Relaxed point defects in MoSSe (Pnnm)

Each is one defect in a periodic cell, named by the atoms that it adds and removes. Nearby atoms may have rearranged, and its site needn't be the most stable one. Unless it was free, the lattice is the bulk crystal's, which may come from another functional.

One S vacancy (Mo24S23Se24, charge -1, atomic moments summing to 0.9 μB), loosely relaxed in r2SCAN+rVV10:
71
Lattice="0 -11.1929 0 0 -5.5965 9.7147 -12.8346 0 0" pbc="T T T"
Mo -9.622 -3.683 0.005
Se -11.305 -1.788 0.005
S -8.105 -1.811 0.009
Mo -9.674 -9.222 0.067
Mo -9.604 -12.05 1.627
Mo -3.211 -10.331 1.615
S -11.153 -10.21 1.623
Se -7.906 -10.119 1.613
Se -4.92 -6.611 1.609
S -1.699 -6.595 1.617
Mo -9.655 -6.518 1.57
Se -7.921 -4.674 1.583
Mo -3.214 -4.735 1.613
S -11.128 -4.625 1.626
Se -4.925 -1.006 1.614
S -1.704 -1.003 1.615
Se -11.311 -12.992 3.238
S -8.094 -12.997 3.243
S -4.722 -9.393 3.232
Se -1.502 -9.404 3.236
Mo -9.63 -9.252 3.232
Mo -3.211 -7.533 3.232
Se -11.334 -7.372 3.232
S -8.118 -7.408 3.175
S -4.725 -3.799 3.231
Se -1.503 -3.806 3.234
Mo -9.606 -3.674 3.237
Mo -3.215 -1.936 3.233
Se -4.924 -6.605 4.85
Se -4.926 -12.202 4.855
S -1.706 -12.192 4.851
Mo -9.616 -12.056 4.863
Mo -3.217 -10.33 4.853
S -11.119 -10.191 4.87
Se -7.918 -10.176 4.86
S -1.705 -6.595 4.854
Mo -9.603 -6.46 4.852
Mo -3.216 -4.733 4.852
S -11.109 -4.599 4.859
Se -7.905 -4.583 4.871
Mo -9.619 -14.844 6.495
Mo -3.212 -13.129 6.472
Se -11.348 -12.985 6.466
S -8.143 -12.974 6.543
S -4.725 -9.395 6.474
Se -1.504 -9.402 6.471
Mo -9.613 -9.252 6.492
Mo -3.215 -7.532 6.472
Se -11.309 -7.372 6.482
S -8.093 -7.389 6.482
S -4.723 -3.797 6.475
Se -1.501 -3.808 6.47
S -11.127 -15.782 8.12
Se -4.922 -12.207 8.096
S -1.7 -12.191 8.089
Mo -9.694 -12.03 8.117
Mo -3.215 -10.332 8.091
S -11.158 -10.174 8.092
Se -7.917 -10.242 8.134
Se -4.926 -6.602 8.092
S -1.704 -6.598 8.091
Mo -9.604 -6.449 8.107
Mo -3.212 -4.735 8.091
Se -7.931 -15.701 8.161
S -4.716 -14.99 9.711
Se -1.497 -15.004 9.71
Mo -3.202 -13.131 9.709
Se -11.373 -12.992 9.702
S -4.725 -9.396 9.71
Se -1.503 -9.402 9.71
Mo -3.215 -7.533 9.709

One Mo vacancy (Mo23S24Se24, charge -2, atomic moments summing to 1.7 μB), relaxed in r2SCAN+rVV10:
71
Lattice="0 -11.1929 0 0 -5.5965 9.7147 -12.8346 0 0" pbc="T T T"
Mo -9.627 -3.617 0.004
Se -11.333 -1.74 0
S -8.141 -1.742 -0.001
Mo -3.212 -10.327 1.615
Se -7.955 -10.237 1.598
Se -4.932 -6.601 1.611
S -1.703 -6.594 1.612
Mo -9.614 -6.4 1.554
Mo -3.214 -4.733 1.612
S -11.133 -4.559 1.617
Se -7.907 -4.542 1.615
Se -4.929 -1 1.614
S -1.701 -0.995 1.615
Mo -9.628 -12.072 1.682
S -11.137 -10.233 1.709
S -4.726 -9.392 3.23
Se -1.495 -9.401 3.232
Mo -3.215 -7.531 3.23
Se -11.301 -7.425 3.164
S -8.135 -7.444 3.168
S -4.722 -3.795 3.233
Se -1.503 -3.803 3.234
Mo -3.212 -1.932 3.232
Se -11.339 -13.012 3.285
S -8.112 -13.015 3.277
Mo -9.643 -9.345 3.252
Mo -9.62 -3.674 3.253
Mo -3.215 -10.326 4.849
S -1.705 -6.594 4.85
Mo -9.61 -6.482 4.822
Se -7.901 -4.621 4.845
Se -4.925 -12.198 4.853
S -1.704 -12.189 4.853
Mo -9.619 -12.079 4.896
S -11.126 -10.217 4.903
Se -7.906 -10.211 4.872
Se -4.926 -6.602 4.852
Mo -3.214 -4.729 4.855
S -11.123 -4.628 4.852
Se -11.329 -7.396 6.427
Mo -9.6 -14.893 6.474
Mo -3.213 -13.128 6.472
Se -11.313 -13.016 6.524
S -8.117 -13.012 6.521
S -4.723 -9.39 6.471
Se -1.504 -9.4 6.471
Mo -9.608 -9.24 6.478
Mo -3.213 -7.527 6.473
S -8.104 -7.382 6.458
S -4.726 -3.795 6.476
Se -1.496 -3.806 6.475
S -11.06 -15.796 8.114
Se -7.874 -15.774 8.081
Se -4.93 -12.199 8.094
S -1.703 -12.191 8.091
Mo -9.633 -12.004 8.113
Mo -3.215 -10.329 8.091
S -11.128 -10.14 8.09
Se -7.906 -10.147 8.106
Se -4.929 -6.596 8.092
S -1.699 -6.59 8.09
Mo -9.641 -6.445 8.053
Mo -3.213 -4.73 8.09
S -4.722 -14.989 9.711
Se -1.496 -14.994 9.711
Mo -3.213 -13.125 9.71
S -8.176 -12.958 9.713
Se -11.359 -12.894 9.691
S -4.722 -9.388 9.71
Se -1.499 -9.402 9.709
Mo -3.208 -7.528 9.709

One Mo vacancy (Mo23S24Se24, charge -1, atomic moments summing to 0.8 μB), relaxed in r2SCAN+rVV10:
71
Lattice="0 -11.1929 0 0 -5.5965 9.7147 -12.8346 0 0" pbc="T T T"
S -8.161 -7.353 0.011
Mo -9.624 -3.62 0.002
Se -11.333 -1.749 0.003
Mo -9.622 -6.396 1.542
Mo -9.616 -12.072 1.65
Mo -3.211 -10.328 1.615
Se -7.947 -10.232 1.598
Se -4.928 -6.602 1.612
S -1.703 -6.594 1.612
Mo -3.214 -4.733 1.613
S -11.135 -4.551 1.618
Se -7.908 -4.543 1.617
Se -4.925 -1.003 1.614
S -1.701 -0.997 1.615
S -11.151 -10.229 1.718
S -4.723 -9.393 3.231
Se -1.497 -9.402 3.233
Mo -9.663 -9.35 3.249
Mo -3.213 -7.531 3.23
Se -11.311 -7.423 3.163
S -8.149 -7.448 3.163
S -4.721 -3.795 3.233
Se -1.503 -3.804 3.234
Mo -3.212 -1.933 3.232
Se -11.333 -12.999 3.27
S -8.119 -13.007 3.265
Mo -9.622 -3.666 3.251
S -1.704 -6.595 4.85
Mo -9.613 -6.479 4.823
Se -7.901 -4.62 4.847
Se -4.922 -12.2 4.853
S -1.704 -12.191 4.853
Mo -9.62 -12.078 4.892
Mo -3.214 -10.328 4.85
S -11.128 -10.218 4.91
Se -7.908 -10.209 4.863
Se -4.923 -6.604 4.851
Mo -3.213 -4.731 4.854
S -11.124 -4.623 4.856
Se -11.33 -7.392 6.433
Mo -9.6 -14.896 6.492
Mo -3.212 -13.128 6.472
Se -11.32 -13.009 6.517
S -8.115 -13.008 6.513
S -4.723 -9.391 6.471
Se -1.504 -9.401 6.472
Mo -9.606 -9.242 6.48
Mo -3.211 -7.529 6.472
S -8.102 -7.381 6.455
S -4.724 -3.796 6.475
Se -1.498 -3.807 6.474
S -11.041 -15.777 8.146
Se -7.881 -15.764 8.102
Se -4.927 -12.2 8.093
S -1.704 -12.192 8.09
Mo -9.635 -12.031 8.104
Mo -3.215 -10.33 8.09
S -11.12 -10.154 8.09
Se -7.911 -10.164 8.103
Se -4.924 -6.599 8.091
S -1.7 -6.592 8.089
Mo -9.635 -6.432 8.059
Mo -3.213 -4.731 8.091
S -4.72 -14.989 9.712
Se -1.498 -14.995 9.711
Mo -3.212 -13.125 9.709
Se -11.374 -12.88 9.701
S -4.721 -9.389 9.71
Se -1.501 -9.403 9.709
Mo -3.209 -7.529 9.709
S -8.127 -7.353 9.711

One interstitial S atom (Mo24S25Se24, charge -2), relaxed in r2SCAN+rVV10:
73
Lattice="0 -11.1929 0 0 -5.5965 9.7147 -12.8346 0 0" pbc="T T T"
S -4.808 -9.394 0.014
Se -1.578 -9.383 0.005
Mo -3.328 -7.53 0.018
S -8.032 -7.423 0.022
S -4.807 -3.767 0.017
Mo -9.504 -3.663 0.023
Se -11.256 -1.811 0.01
S -8.027 -1.8 0.02
Mo -9.551 -12.066 1.632
Mo -3.284 -10.318 1.626
S -11.056 -10.199 1.631
Se -7.835 -10.2 1.612
Se -5.002 -6.586 1.636
S -1.779 -6.589 1.614
Mo -9.552 -6.47 1.62
Mo -3.285 -4.722 1.614
S -11.055 -4.602 1.621
Se -7.832 -4.609 1.638
Se -5.002 -0.986 1.608
S -1.778 -0.991 1.625
S -8.028 -13.02 3.23
S -4.802 -9.365 3.225
Mo -9.51 -9.257 3.228
Mo -3.283 -7.511 3.248
Se -11.258 -7.404 3.241
S -8.028 -7.394 3.232
S -4.806 -3.794 3.226
Se -1.578 -3.784 3.235
Mo -3.328 -1.93 3.223
Se -11.25 -12.99 3.269
Se -1.58 -9.394 3.265
Mo -9.549 -3.681 3.253
Se -5.033 -12.189 4.846
S -1.847 -12.187 4.846
S -10.979 -10.2 4.848
Se -7.8 -10.193 4.85
Se -5.022 -6.565 4.831
Se -7.813 -4.625 4.839
Mo -9.499 -12.076 4.864
Mo -3.328 -10.311 4.861
S -1.79 -6.579 4.88
Mo -9.541 -6.478 4.858
Mo -3.295 -4.71 4.852
S -11.045 -4.608 4.885
Mo -9.46 -14.906 6.482
Mo -3.338 -13.111 6.478
Se -11.218 -13.023 6.476
S -7.992 -13.018 6.484
S 0 -11.194 6.49
S -4.842 -9.365 6.476
Se -1.617 -9.36 6.485
Mo -9.497 -9.272 6.483
Mo -3.374 -7.477 6.477
Se -11.242 -7.425 6.483
S -8.022 -7.395 6.483
S -4.814 -3.795 6.477
Se -1.593 -3.765 6.479
S -11.044 -15.805 8.081
Se -7.812 -15.818 8.131
Se -5.037 -12.191 8.111
S -1.857 -12.184 8.113
Mo -9.506 -12.073 8.1
Mo -3.337 -10.308 8.097
S -10.986 -10.196 8.116
Se -7.801 -10.194 8.115
Se -5.021 -6.567 8.121
S -1.79 -6.582 8.075
Mo -9.539 -6.48 8.109
Mo -3.294 -4.712 8.103
Mo -9.552 -14.872 9.713
Se -11.254 -12.989 9.695
Se -1.585 -9.395 9.691
Mo -3.286 -7.51 9.708

One interstitial S atom (Mo24S25Se24, charge -1, atomic moments summing to 0.8 μB), relaxed in r2SCAN+rVV10:
73
Lattice="0 -11.1929 0 0 -5.5965 9.7147 -12.8346 0 0" pbc="T T T"
S -4.829 -9.434 0.002
Se -1.599 -9.416 0.004
Mo -9.534 -9.237 0.001
Mo -3.351 -7.568 0.017
S -8.012 -7.384 0.026
S -4.822 -3.808 0.009
Mo -9.48 -3.623 0.037
Se -11.235 -1.778 0.018
S -8.006 -1.755 0.018
Mo -9.528 -12.029 1.634
Mo -3.307 -10.354 1.618
S -11.033 -10.162 1.635
Se -7.811 -10.165 1.61
Se -5.024 -6.622 1.636
S -1.802 -6.625 1.612
Mo -9.527 -6.433 1.629
Mo -3.306 -4.758 1.613
S -11.032 -4.567 1.628
Se -5.027 -1.023 1.592
S -1.803 -1.028 1.619
Se -7.808 -4.571 1.654
S -8.012 -12.979 3.238
S -4.823 -9.403 3.221
Se -1.6 -9.433 3.249
Mo -9.483 -9.219 3.229
Mo -3.301 -7.55 3.245
Se -11.236 -7.372 3.243
S -8.006 -7.353 3.244
S -4.829 -3.839 3.228
Se -1.6 -3.816 3.229
Mo -3.356 -1.971 3.209
Se -11.233 -12.949 3.265
Mo -9.533 -3.64 3.26
Se -5.058 -12.23 4.84
S -1.877 -12.242 4.823
Mo -3.343 -10.364 4.843
S -10.959 -10.144 4.845
Se -5.023 -6.611 4.845
Mo -9.491 -12.021 4.859
Se -7.777 -10.153 4.855
S -1.793 -6.61 4.861
Mo -9.529 -6.442 4.865
Mo -3.307 -4.749 4.85
S -11.04 -4.578 4.88
Se -7.814 -4.578 4.864
Mo -9.492 -14.861 6.492
Mo -3.356 -13.151 6.472
S -8.005 -12.979 6.489
Se -11.207 -12.94 6.49
S 0 -11.192 6.478
S -4.83 -9.405 6.472
Se -1.628 -9.443 6.472
Mo -9.478 -9.233 6.489
Mo -3.342 -7.523 6.469
Se -11.23 -7.391 6.488
S -8.007 -7.355 6.488
S -4.827 -3.836 6.473
Se -1.605 -3.8 6.473
S -11.042 -15.774 8.1
Se -7.812 -15.773 8.116
Se -5.057 -12.23 8.106
S -1.876 -12.24 8.117
Mo -9.492 -12.02 8.118
Mo -3.343 -10.363 8.102
Se -7.777 -10.154 8.122
S -10.958 -10.142 8.138
Se -5.02 -6.613 8.097
S -1.794 -6.613 8.081
Mo -9.528 -6.442 8.111
Mo -3.305 -4.749 8.096
Se -11.235 -12.951 9.712
Se -1.601 -9.434 9.696
Mo -3.302 -7.55 9.701

One interstitial Se atom (Mo24S24Se25, charge -2), relaxed in r2SCAN+rVV10:
73
Lattice="0 -11.1929 0 0 -5.5965 9.7147 -12.8346 0 0" pbc="T T T"
S -4.83 -9.376 0.016
Se -1.596 -9.364 0.005
Mo -9.532 -9.294 -0.001
Mo -3.353 -7.513 0.02
S -8.005 -7.446 0.032
Mo -9.478 -3.68 0.03
S -4.836 -3.744 0.024
Se -11.236 -1.831 0.013
S -8.005 -1.816 0.025
Mo -9.53 -12.083 1.634
Mo -3.304 -10.299 1.625
S -11.038 -10.215 1.632
Se -7.816 -10.218 1.611
Se -5.02 -6.57 1.636
S -1.798 -6.572 1.614
Mo -9.531 -6.488 1.621
Mo -3.305 -4.705 1.612
S -11.036 -4.62 1.624
Se -7.812 -4.628 1.643
Se -5.022 -0.967 1.603
S -1.799 -0.974 1.622
S -8 -13.043 3.222
Mo -9.484 -9.274 3.226
S -4.83 -9.342 3.215
Mo -3.303 -7.493 3.247
Se -11.239 -7.423 3.241
S -8.007 -7.412 3.231
S -4.829 -3.777 3.222
Se -1.598 -3.764 3.233
Mo -3.355 -1.913 3.216
Se -11.224 -13.004 3.278
Se -1.605 -9.38 3.272
Mo -9.528 -3.7 3.257
Se -5.064 -12.175 4.838
S -1.892 -12.163 4.844
Se -7.769 -10.207 4.845
Se -5.045 -6.543 4.822
Mo -3.318 -4.689 4.849
Se -7.79 -4.648 4.835
Mo -9.454 -12.101 4.861
Mo -3.372 -10.285 4.857
S -10.934 -10.225 4.851
S -1.814 -6.554 4.879
Mo -9.519 -6.501 4.857
S -11.022 -4.633 4.889
Se -11.15 -13.076 6.476
S -7.951 -13.05 6.485
Mo -3.377 -13.092 6.477
Se 0 -11.193 6.487
Mo -9.458 -9.292 6.484
S -4.883 -9.334 6.474
Se -1.684 -9.308 6.485
Se -11.216 -7.455 6.484
S -7.994 -7.41 6.485
Mo -3.408 -7.443 6.476
S -4.84 -3.78 6.476
Mo -9.426 -3.748 6.485
Se -1.618 -3.735 6.477
S -11.021 -15.83 8.082
Se -7.789 -15.841 8.139
Se -5.068 -12.177 8.115
S -1.903 -12.158 8.11
Mo -9.462 -12.099 8.104
Mo -3.382 -10.283 8.1
S -10.941 -10.221 8.118
Se -7.769 -10.209 8.122
S -1.813 -6.557 8.073
Mo -9.517 -6.502 8.112
Se -5.044 -6.543 8.125
Mo -3.316 -4.69 8.104
Se -11.229 -13.003 9.688
Se -1.611 -9.381 9.682
Mo -3.307 -7.491 9.705

One interstitial Se atom (Mo24S24Se25, charge -1, atomic moments summing to 0.8 μB), relaxed in r2SCAN+rVV10:
73
Lattice="0 -11.1929 0 0 -5.5965 9.7147 -12.8346 0 0" pbc="T T T"
S -4.853 -9.417 0.003
Se -1.621 -9.397 0.004
Mo -9.51 -9.256 0.002
Mo -3.38 -7.553 0.02
S -7.982 -7.406 0.035
S -4.852 -3.786 0.014
Mo -9.45 -3.639 0.045
Se -11.212 -1.797 0.023
S -7.981 -1.772 0.023
Mo -9.505 -12.046 1.637
Mo -3.331 -10.336 1.616
S -11.01 -10.178 1.636
Se -7.788 -10.182 1.61
Se -5.047 -6.605 1.636
S -1.825 -6.609 1.611
Mo -9.504 -6.451 1.63
Mo -3.33 -4.741 1.609
S -11.009 -4.584 1.631
Se -5.051 -1.005 1.587
S -1.826 -1.011 1.616
Se -7.784 -4.589 1.659
S -7.982 -13.001 3.233
S -4.853 -9.381 3.211
Mo -9.455 -9.235 3.227
Mo -3.325 -7.531 3.244
Se -11.214 -7.391 3.243
S -7.982 -7.37 3.243
S -4.854 -3.823 3.223
Se -1.623 -3.797 3.224
Mo -3.385 -1.955 3.201
Se -11.205 -12.964 3.274
Se -1.629 -9.418 3.253
Mo -9.509 -3.659 3.264
Se -5.091 -12.217 4.832
S -1.923 -12.22 4.818
Mo -3.387 -10.341 4.837
S -10.913 -10.166 4.846
Se -5.051 -6.587 4.837
Mo -3.332 -4.728 4.846
Mo -9.447 -12.043 4.858
Se -7.745 -10.166 4.852
S -1.819 -6.586 4.86
Mo -9.505 -6.463 4.865
S -11.014 -4.601 4.883
Se -7.787 -4.602 4.86
Mo -9.455 -14.895 6.495
Mo -3.394 -13.133 6.469
Se -11.139 -12.995 6.492
S -7.966 -13.008 6.492
Se 0 -11.192 6.479
S -4.869 -9.376 6.47
Se -1.696 -9.389 6.469
Mo -9.441 -9.251 6.492
Mo -3.38 -7.488 6.467
Se -11.202 -7.417 6.49
S -7.98 -7.369 6.49
S -4.855 -3.822 6.471
Se -1.633 -3.773 6.471
S -11.016 -15.797 8.101
Se -7.784 -15.797 8.125
Se -5.09 -12.217 8.109
S -1.922 -12.218 8.115
Mo -9.449 -12.043 8.125
Mo -3.387 -10.341 8.103
S -10.913 -10.164 8.144
Se -7.745 -10.167 8.13
Se -5.048 -6.589 8.101
S -1.82 -6.589 8.078
Mo -9.504 -6.463 8.115
Mo -3.33 -4.728 8.096
Se -11.206 -12.966 9.708
Se -1.629 -9.419 9.687
Mo -3.326 -7.531 9.697

One interstitial Mo atom (Mo25S24Se24, charge +4), relaxed in r2SCAN+rVV10:
73
Lattice="0 -11.1929 0 0 -5.5965 9.7147 -12.8346 0 0" pbc="T T T"
Se -1.477 -9.39 0.011
Mo -9.662 -9.298 0.001
S -4.704 -9.336 0.004
Se -11.39 -7.451 0.043
Mo -3.158 -7.497 0.032
Mo -9.675 -3.681 0.047
Se -1.45 -3.741 0.038
Se -11.358 -1.795 0.018
S -8.126 -1.846 0.014
Mo -9.637 -12.09 1.624
Mo -3.199 -10.294 1.613
S -11.157 -10.238 1.625
Se -7.94 -10.207 1.621
Se -4.897 -6.552 1.616
Mo -9.661 -6.5 1.622
Mo -3.174 -4.691 1.62
Se -7.937 -4.637 1.622
Se -4.893 -0.983 1.614
S -1.677 -0.952 1.618
S -1.664 -6.553 1.653
S -11.169 -4.635 1.658
Se -11.356 -13.034 3.213
S -8.128 -13.026 3.247
S -4.715 -9.355 3.231
Se -1.48 -9.356 3.211
Mo -9.658 -9.302 3.244
S -8.135 -7.455 3.218
Mo -3.197 -7.491 3.239
Se -1.48 -3.758 3.245
S -4.696 -3.737 3.218
Mo -3.17 -1.884 3.236
Se -11.354 -7.428 3.252
Mo -9.638 -3.704 3.25
Mo -9.657 -12.112 4.846
Se -4.902 -12.146 4.85
Mo -3.198 -10.271 4.838
S -1.701 -6.516 4.838
S -11.13 -4.681 4.846
Mo -3.21 -4.679 4.847
S -1.647 -12.115 4.897
S -11.193 -10.254 4.893
Se -7.937 -10.243 4.857
Se -4.917 -6.556 4.857
Mo -9.618 -6.514 4.854
Se -7.914 -4.635 4.865
Se -11.426 -13.157 6.373
Se -1.433 -9.26 6.367
Mo -3.208 -13.109 6.458
S -8.178 -13.036 6.487
Mo -9.626 -9.275 6.466
S -4.665 -9.342 6.486
Se -11.339 -7.41 6.468
S -8.104 -7.436 6.481
Mo -3.188 -7.447 6.47
S -4.728 -3.758 6.475
Se -1.494 -3.78 6.462
Mo -9.646 -3.746 6.484
Mo -12.807 -11.196 6.9
Se -7.928 -15.824 8.103
S -1.68 -12.242 8.087
Mo -9.757 -12.106 8.06
Se -4.852 -12.132 8.105
Se -7.985 -10.252 8.112
Mo -3.086 -10.28 8.062
S -11.137 -10.135 8.1
Se -4.904 -6.557 8.1
Mo -9.634 -6.508 8.102
S -1.686 -6.522 8.096
S -11.153 -4.669 8.106
Mo -3.2 -4.68 8.095
S -8.192 -13.012 9.672
S -4.647 -9.372 9.673
Mo -3.171 -7.492 9.708

One interstitial Mo atom (Mo25S24Se24, charge +2, atomic moments summing to 3.7 μB), relaxed in r2SCAN+rVV10:
73
Lattice="0 -11.1929 0 0 -5.5965 9.7147 -12.8346 0 0" pbc="T T T"
Mo -9.573 -9.393 0.015
Se -11.28 -7.524 0.016
S -8.052 -7.535 0.023
Mo -9.592 -3.788 0.034
Se -11.282 -1.908 0.022
S -8.059 -1.944 0.032
Se -4.892 -12.08 1.608
S -1.672 -12.065 1.583
S -11.093 -10.327 1.619
Se -7.873 -10.31 1.644
Mo -3.189 -10.205 1.603
Mo -9.574 -6.589 1.631
Se -4.889 -6.485 1.59
S -1.67 -6.467 1.616
Se -7.871 -4.714 1.627
Mo -3.189 -4.608 1.594
Mo -9.573 -0.994 1.641
S -11.091 -4.729 1.652
Mo -3.17 -13.007 3.201
Mo -9.596 -9.383 3.236
S -4.711 -9.259 3.211
Se -1.484 -9.27 3.218
Se -11.286 -7.501 3.25
S -8.06 -7.542 3.238
Mo -3.19 -7.402 3.219
S -4.704 -3.657 3.202
Se -1.48 -3.694 3.213
S -8.049 -1.937 3.248
Mo -9.569 -3.797 3.257
Se -11.277 -1.932 3.254
Se -4.885 -12.073 4.827
S -1.685 -12.033 4.848
Mo -3.213 -10.168 4.836
Se -4.926 -6.46 4.812
S -1.704 -6.447 4.844
Se -7.835 -4.742 4.848
Mo -3.21 -4.594 4.829
Mo -9.549 -12.224 4.873
S -11.068 -10.356 4.887
Se -7.881 -10.316 4.863
Mo -9.552 -6.606 4.865
S -11.058 -4.753 4.876
S -4.721 -14.857 6.456
Se -1.497 -14.889 6.456
Se -11.244 -13.24 6.492
S -8.029 -13.151 6.493
Mo -3.2 -13.012 6.452
Mo -12.797 -11.195 6.477
Mo -9.562 -9.379 6.496
S -4.734 -9.24 6.457
Se -1.52 -9.153 6.456
Se -11.266 -7.502 6.493
S -8.042 -7.534 6.494
Mo -3.252 -7.347 6.458
Mo -9.511 -3.851 6.491
Mo -3.21 -15.785 8.084
Mo -9.55 -12.223 8.113
Se -4.882 -12.076 8.086
S -1.695 -12.034 8.061
S -11.077 -10.356 8.102
Se -7.878 -10.318 8.122
Mo -3.215 -10.167 8.076
Mo -9.552 -6.604 8.12
Se -4.927 -6.456 8.102
S -1.704 -6.445 8.073
S -11.058 -4.751 8.105
Se -7.837 -4.738 8.137
Se -1.477 -14.89 9.7
S -4.702 -14.849 9.711
Mo -3.166 -13.008 9.714
S -4.714 -9.261 9.702
Se -1.486 -9.266 9.695
Mo -3.193 -7.401 9.693

One interstitial Mo atom (Mo25S24Se24, charge +3, atomic moments summing to 2.8 μB), loosely relaxed in r2SCAN+rVV10:
73
Lattice="0 -11.1929 0 0 -5.5965 9.7147 -12.8346 0 0" pbc="T T T"
Mo -9.582 -9.381 0.008
Se -11.289 -7.515 0.016
S -8.059 -7.522 0.021
Mo -3.155 -7.422 0.004
Mo -9.609 -3.776 0.031
Se -11.297 -1.896 0.02
S -8.072 -1.935 0.023
Se -4.881 -12.092 1.609
S -1.662 -12.077 1.585
S -11.1 -10.316 1.612
Se -7.881 -10.298 1.636
Mo -3.179 -10.216 1.604
Mo -9.584 -6.579 1.629
Se -4.881 -6.495 1.599
S -1.662 -6.478 1.625
Se -7.882 -4.703 1.625
Mo -3.18 -4.619 1.601
Mo -9.582 -0.983 1.632
S -11.101 -4.718 1.652
Mo -3.154 -13.018 3.205
Mo -9.606 -9.372 3.233
S -4.705 -9.272 3.211
Se -1.476 -9.281 3.218
Se -11.297 -7.493 3.244
S -8.072 -7.53 3.237
Mo -3.18 -7.413 3.227
S -4.69 -3.667 3.211
Se -1.466 -3.705 3.215
Se -11.284 -1.917 3.244
S -8.055 -1.926 3.24
Mo -9.581 -3.784 3.255
Se -4.879 -12.089 4.828
Mo -3.208 -10.187 4.832
Se -4.904 -6.473 4.831
S -1.683 -6.453 4.839
Mo -3.191 -4.605 4.834
Mo -9.553 -12.205 4.86
S -1.67 -12.042 4.863
S -11.082 -10.345 4.885
Se -7.883 -10.303 4.856
Mo -9.57 -6.594 4.863
S -11.076 -4.745 4.867
Se -7.858 -4.724 4.861
S -4.707 -14.872 6.459
Se -1.48 -14.894 6.459
Se -11.252 -13.191 6.481
S -8.05 -13.142 6.489
Mo -3.193 -13.023 6.457
Mo -12.797 -11.194 6.504
Mo -9.569 -9.367 6.489
S -4.714 -9.248 6.459
Se -1.514 -9.203 6.455
Se -11.281 -7.496 6.488
S -8.054 -7.519 6.489
Mo -3.206 -7.366 6.459
Mo -9.557 -3.832 6.492
Mo -3.191 -15.797 8.085
Mo -9.557 -12.206 8.115
Se -4.878 -12.09 8.093
S -1.687 -12.046 8.062
S -11.086 -10.344 8.086
Se -7.886 -10.304 8.122
Mo -3.21 -10.184 8.087
Mo -9.572 -6.593 8.114
Se -4.904 -6.473 8.089
S -1.685 -6.454 8.083
S -11.08 -4.745 8.111
Se -7.859 -4.724 8.118
S -4.69 -14.861 9.71
Se -1.464 -14.898 9.705
S -4.708 -9.271 9.708
Se -1.478 -9.28 9.703
Mo -3.181 -7.414 9.695

One interstitial Mo atom (Mo25S24Se24, charge +1, atomic moments summing to 2.7 μB), loosely relaxed in r2SCAN+rVV10:
73
Lattice="0 -11.1929 0 0 -5.5965 9.7147 -12.8346 0 0" pbc="T T T"
Mo -9.576 -9.346 0.041
S -8.082 -7.471 0.02
Se -11.302 -7.483 0.061
Mo -9.52 -3.697 0.128
Se -11.266 -1.849 0.076
S -8.025 -1.846 0.059
Se -4.881 -6.545 1.545
Mo -3.191 -10.257 1.552
S -1.666 -6.52 1.572
Mo -3.193 -4.663 1.556
Se -4.898 -0.937 1.555
S -1.685 -0.932 1.554
Mo -9.553 -12.122 1.674
S -11.082 -10.272 1.655
Se -7.858 -10.236 1.672
Mo -9.572 -6.54 1.666
S -11.064 -4.667 1.702
Se -7.829 -4.686 1.702
S -4.723 -9.312 3.15
Se -1.493 -9.345 3.181
Mo -3.186 -7.466 3.178
S -4.704 -3.728 3.173
Se -1.48 -3.737 3.176
Mo -3.191 -1.868 3.173
S -8.044 -13.073 3.293
Mo -9.58 -9.311 3.27
S -8.058 -7.477 3.283
Se -11.289 -7.448 3.278
Mo -9.552 -3.75 3.303
Se -11.275 -1.897 3.253
Se -4.926 -12.15 4.786
S -1.697 -12.103 4.802
S -11.125 -10.328 4.826
Mo -3.248 -10.272 4.768
Se -4.901 -6.533 4.79
S -1.681 -6.513 4.792
Mo -3.196 -4.662 4.791
Mo -9.583 -12.171 4.878
Se -7.91 -10.271 4.921
Mo -9.57 -6.555 4.904
S -11.064 -4.694 4.914
Se -7.849 -4.692 4.929
Se -11.362 -13.181 6.448
Mo -3.206 -13.059 6.398
S -4.715 -9.305 6.415
Se -1.544 -9.335 6.384
Mo -3.193 -7.43 6.417
S -4.707 -3.735 6.418
Se -1.492 -3.738 6.41
Mo -9.549 -14.96 6.546
S -8.089 -13.06 6.536
Mo -9.633 -9.371 6.549
Se -11.307 -7.46 6.531
S -8.09 -7.527 6.525
Mo -12.465 -10.897 6.698
Se -4.889 -12.141 8.043
S -1.658 -12.085 7.974
Mo -3.219 -10.249 8.047
Se -4.903 -6.527 8.034
S -1.678 -6.518 8.041
Mo -3.188 -4.66 8.037
S -11.078 -4.7 8.147
Se -7.853 -15.874 8.153
Mo -9.617 -12.129 8.153
Se -7.893 -10.266 8.157
Mo -9.567 -6.55 8.152
S -11.07 -10.228 8.331
S -4.686 -14.9 9.649
Mo -3.196 -7.466 9.649
Se -1.467 -14.938 9.654
Mo -3.154 -13.053 9.652
S -4.722 -9.321 9.667
Se -1.492 -9.33 9.656
